Relaxed surfaces of YMnAl4 (F-43m)

Miller indices refer to the conventional cell with roughly a = 7.7 Å. A slab's termination, or an adsorbate's site, needn't be the most stable one. Unless it was free, the lattice is the bulk crystal's, which may come from another functional.

A (111) slab (24 Al, 6 Mn and 6 Y atoms), relaxed in r2SCAN with the first 12 atoms held:
36
Lattice="5.3915 0 0 0 9.3125 0 0 0 26.8414" pbc="T T F"
Al 1.35 0.746 12.046
Al 4.041 0.746 12.046
Al 1.346 5.402 12.046
Al 4.046 5.402 12.046
Al 2.696 3.077 12.051
Al 0 7.733 12.051
Y 0 3.07 13.696
Y 2.696 7.726 13.696
Al 2.696 1.519 14.246
Al 0 6.175 14.246
Mn 2.696 4.617 14.795
Mn 0 9.274 14.795
Al 0 1.536 7.702
Al 1.327 3.829 7.702
Al 4.065 3.829 7.702
Al 2.696 6.192 7.702
Al 1.369 8.486 7.702
Al 4.022 8.486 7.702
Y 2.696 1.51 9.214
Y 0 6.166 9.214
Al 2.696 4.623 9.864
Al 0 9.28 9.864
Mn 0 3.03 10.498
Mn 2.696 7.687 10.498
Al 1.331 2.307 16.438
Al 4.061 2.307 16.438
Al 0 4.628 16.448
Al 1.365 6.964 16.438
Al 4.027 6.964 16.438
Al 2.696 9.284 16.448
Y 2.696 4.644 18.193
Y 0 9.301 18.193
Mn 2.696 1.549 18.617
Mn 0 6.205 18.617
Al 0 3.116 18.8
Al 2.696 7.772 18.8

A (211) slab (64 Al, 16 Mn and 16 Y atoms, net moment 1.1 μB), relaxed in r2SCAN with the first 36 atoms held:
96
Lattice="10.7831 0 0 0 13.1882 0 0 0 26.9469" pbc="T T F"
Al 0 4.909 11.536
Al 5.392 4.909 11.536
Mn 0 9.855 11.533
Mn 5.392 9.855 11.533
Al 2.696 11.507 11.534
Al 8.087 11.507 11.534
Y 0 13.152 11.533
Y 5.392 13.152 11.533
Al 1.35 7.102 12.306
Al 4.041 7.102 12.306
Al 6.742 7.102 12.306
Al 9.433 7.102 12.306
Mn 2.696 1.056 13.085
Mn 8.087 1.056 13.085
Al 0 2.708 13.086
Al 5.392 2.708 13.086
Y 2.696 4.353 13.085
Y 8.087 4.353 13.085
Al 2.696 9.299 13.089
Al 8.087 9.299 13.089
Al 1.346 11.492 13.858
Al 4.046 11.492 13.858
Al 6.737 11.492 13.858
Al 9.438 11.492 13.858
Al 0 0.5 14.641
Al 5.392 0.5 14.641
Mn 0 5.446 14.637
Mn 5.392 5.446 14.637
Al 2.696 7.098 14.638
Al 8.087 7.098 14.638
Y 0 8.743 14.637
Y 5.392 8.743 14.637
Al 1.35 2.694 15.41
Al 4.041 2.694 15.41
Al 6.742 2.694 15.41
Al 9.433 2.694 15.41
Al 1.365 7.064 7.694
Al 4.023 7.062 7.697
Al 6.758 7.06 7.695
Al 9.416 7.06 7.695
Al 2.697 2.739 8.333
Al 8.088 2.754 8.337
Y 0.005 4.347 8.344
Y 5.388 4.347 8.344
Al 0 9.322 8.48
Al 5.391 9.322 8.479
Mn 0.004 1.195 8.797
Mn 5.385 1.192 8.798
Al 1.32 11.526 9.193
Al 4.071 11.525 9.191
Al 6.711 11.525 9.192
Al 9.461 11.525 9.191
Al 2.696 0.527 9.934
Al 8.085 0.528 9.933
Y 2.695 8.819 9.874
Y 8.086 8.817 9.868
Al -0.001 7.116 9.993
Al 5.39 7.116 9.993
Mn 2.701 5.478 10.073
Mn 8.086 5.472 10.061
Al 1.35 2.74 10.708
Al 4.041 2.741 10.709
Al 6.74 2.741 10.707
Al 9.434 2.743 10.705
Mn 2.759 9.726 15.938
Mn 8.199 9.742 16.046
Y 8.059 13.126 16.109
Y 2.674 13.162 16.096
Al 2.707 4.868 16.157
Al 8.083 4.883 16.186
Al 5.266 11.591 16.448
Al 0.025 11.624 16.525
Al 1.332 7.04 16.971
Al 4.063 7.07 16.975
Al 6.705 7.121 16.968
Al 9.464 7.115 16.956
Mn 5.363 1.212 17.099
Mn 10.726 1.221 17.106
Y 5.409 4.224 17.832
Y 0.003 4.25 17.826
Al 8.135 2.523 17.939
Al 0.2 9.303 17.862
Al 2.689 2.499 17.961
Al 5.177 9.347 17.996
Al 7.287 11.118 18.225
Al 2.563 11.001 18.282
Mn 2.729 5.472 18.713
Mn 8.087 5.611 18.74
Al 1.304 0.189 18.979
Al 3.996 0.17 18.973
Al 9.355 0.185 18.996
Al 6.72 0.451 19.137
Al 5.417 6.874 19.399
Al 10.717 6.909 19.384
Y 8.052 8.521 19.38
Y 2.653 8.307 19.54

A (100) slab (32 Al, 8 Mn and 8 Y atoms, net moment 0.4 μB), relaxed in r2SCAN:
48
Lattice="7.6248 0 0 0 7.6248 0 0 0 30.4861" pbc="T T F"
Mn 5.719 5.719 8.21
Al 6.515 0.837 8.529
Al 4.922 2.976 8.529
Al 2.976 4.922 8.529
Al 0.837 6.515 8.529
Y 3.708 0.104 9.445
Y 0.104 3.708 9.445
Al 0.911 0.911 10.434
Al 2.901 2.901 10.434
Al 4.772 4.772 10.55
Al 6.665 6.665 10.55
Mn 5.719 1.906 11.516
Mn 1.906 5.719 11.516
Al 2.858 0.955 12.346
Al 0.955 2.858 12.346
Al 6.675 4.763 12.401
Al 4.763 6.675 12.401
Y 0.006 0.006 13.36
Y 3.806 3.806 13.36
Al 4.757 0.964 14.282
Al 6.68 2.848 14.282
Al 0.964 4.757 14.282
Al 2.848 6.68 14.282
Mn 5.719 5.719 15.231
Mn 1.906 1.906 15.255
Al 6.661 0.945 16.204
Al 4.777 2.868 16.204
Al 2.868 4.777 16.204
Al 0.945 6.661 16.204
Y 7.619 3.819 17.126
Y 3.819 7.619 17.126
Al 0.95 0.95 18.085
Al 2.862 2.862 18.085
Al 4.767 4.767 18.14
Al 6.67 6.67 18.14
Mn 5.719 1.906 18.97
Mn 1.906 5.719 18.97
Al 2.852 0.96 19.936
Al 0.96 2.852 19.936
Al 6.714 4.723 20.053
Al 4.723 6.714 20.053
Y 3.917 3.917 21.042
Y 7.521 7.521 21.042
Al 4.649 1.109 21.957
Al 6.788 2.703 21.957
Al 1.109 4.649 21.957
Al 2.703 6.788 21.957
Mn 1.906 1.906 22.276

A (311) slab (40 Al, 10 Mn and 10 Y atoms), relaxed in r2SCAN with the first 22 atoms held:
60
Lattice="9.3125 0 0 -3.0696 10.3136 0 0 0 25.9306" pbc="T T F"
Al 2.324 2.118 11.102
Al 6.98 2.115 11.098
Al 1.55 4.696 11.099
Al 0.789 7.274 11.102
Al 5.446 7.272 11.098
Al 0.016 9.853 11.099
Y 4.656 4.228 11.386
Y 3.121 9.385 11.386
Al -0.008 2.826 12.246
Al -1.542 7.982 12.246
Mn 4.643 1.417 13.11
Mn 3.109 6.574 13.11
Al 7.742 0.948 13.397
Al 2.324 3.524 13.396
Al 6.98 3.527 13.4
Al 6.207 6.105 13.397
Al 0.789 8.681 13.396
Al 5.446 8.684 13.4
Y 1.535 0.48 13.684
Y 0 5.637 13.684
Al 4.649 4.235 14.544
Al 3.114 9.392 14.544
Al 9.28 0.015 7.946
Al 7.745 5.172 7.946
Al 2.345 0.73 8.669
Al 0.81 5.887 8.669
Al 6.962 0.707 8.814
Al 6.19 3.308 8.82
Al 5.427 5.863 8.814
Al 4.655 8.464 8.82
Mn 3.037 3.764 8.937
Mn 1.502 8.921 8.937
Y -0.05 2.811 9.014
Y -1.585 7.968 9.014
Al 4.636 1.423 9.892
Al 3.102 6.579 9.892
Mn 9.286 0.005 10.998
Mn 7.751 5.162 10.998
Mn 0.149 2.889 15.559
Mn -1.386 8.045 15.559
Al 6.999 4.927 15.72
Al 5.465 10.083 15.72
Al 3.076 2.344 15.755
Al 2.324 4.922 15.759
Al 1.541 7.5 15.755
Al 0.789 10.079 15.759
Y 6.209 1.884 15.951
Y 4.675 7.041 15.951
Al 1.575 0.481 16.994
Al 0.04 5.638 16.994
Mn 4.609 4.206 17.284
Mn 3.074 9.362 17.284
Al 8.474 1.202 17.984
Al 7.749 3.701 17.99
Al 6.939 6.359 17.984
Al 6.214 8.858 17.99
Al 4.082 1.221 18.091
Al 2.547 6.377 18.091
Y 1.67 3.319 18.4
Y 0.135 8.475 18.4
